Relaxed point defects in Sr3Se2As2AlNa (P2/m)

Each is one defect in a periodic cell, named by the atoms that it adds and removes. Nearby atoms may have rearranged, and its site needn't be the most stable one. Unless it was free, the lattice is the bulk crystal's, which may come from another functional.

One Se vacancy (Al8As16Na8Se15Sr24), relaxed in r2SCAN+rVV10:
71
Lattice="7.8159 -8.6703 0.0238 7.8159 8.6703 0.0238 12.7886 0 14.5333" pbc="T T T"
Sr 7.817 -4.337 0.024
Sr 11.724 -2.171 0.036
Sr 3.913 -2.147 0.032
Sr 0 0 0
Sr 7.823 0 0.024
Sr 3.913 2.147 0.032
Sr 11.724 2.171 0.036
Sr 7.817 4.337 0.024
Se 13.044 -4.349 1.817
Se 13.044 0 1.812
Se 13.044 4.349 1.817
Se 9.128 -6.504 1.857
Se 9.125 -2.167 1.853
Se 9.125 2.167 1.853
Se 9.128 6.504 1.857
Sr 10.476 -4.333 3.615
Sr 6.528 -2.157 3.624
Sr 10.479 0 3.61
Sr 6.528 2.157 3.624
Sr 10.476 4.333 3.615
Sr 14.344 -2.169 3.652
Sr 18.271 0 3.651
Sr 14.344 2.169 3.652
As 11.853 -6.505 5.436
As 11.853 -2.166 5.449
As 11.853 2.166 5.449
As 11.853 6.505 5.436
As 15.364 -4.345 5.676
As 7.553 0 5.652
As 15.369 0 5.678
As 15.364 4.345 5.676
Na 9.135 -2.164 6.321
Na 16.946 -2.173 6.34
Na 9.135 2.164 6.321
Na 16.946 2.173 6.34
Al 12.994 -4.334 6.377
Al 12.997 0 6.378
Al 20.815 0 6.39
Al 12.994 4.334 6.377
Al 15.424 -4.338 8.201
Na 11.47 -2.17 8.241
Al 7.61 0 8.176
Al 15.426 0 8.203
Na 11.47 2.17 8.241
Al 15.424 4.338 8.201
Na 19.286 -2.166 8.257
Na 19.286 2.166 8.257
As 13.055 -4.338 8.897
As 13.054 0 8.899
As 20.872 0 8.918
As 13.055 4.338 8.897
As 16.566 -6.499 9.134
As 16.567 -2.165 9.129
As 16.567 2.165 9.129
As 16.566 6.499 9.134
Sr 14.075 -2.167 10.928
Sr 10.123 0 10.944
Sr 14.075 2.167 10.928
Sr 17.935 -4.331 10.974
Sr 21.889 -2.17 10.953
Sr 17.94 0 10.971
Sr 21.889 2.17 10.953
Sr 17.935 4.331 10.974
Se 19.291 -6.502 12.728
Se 19.29 -2.163 12.74
Se 19.29 2.163 12.74
Se 19.291 6.502 12.728
Se 15.382 -4.321 12.78
Se 15.379 0 12.772
Se 23.186 0 12.795
Se 15.382 4.321 12.78
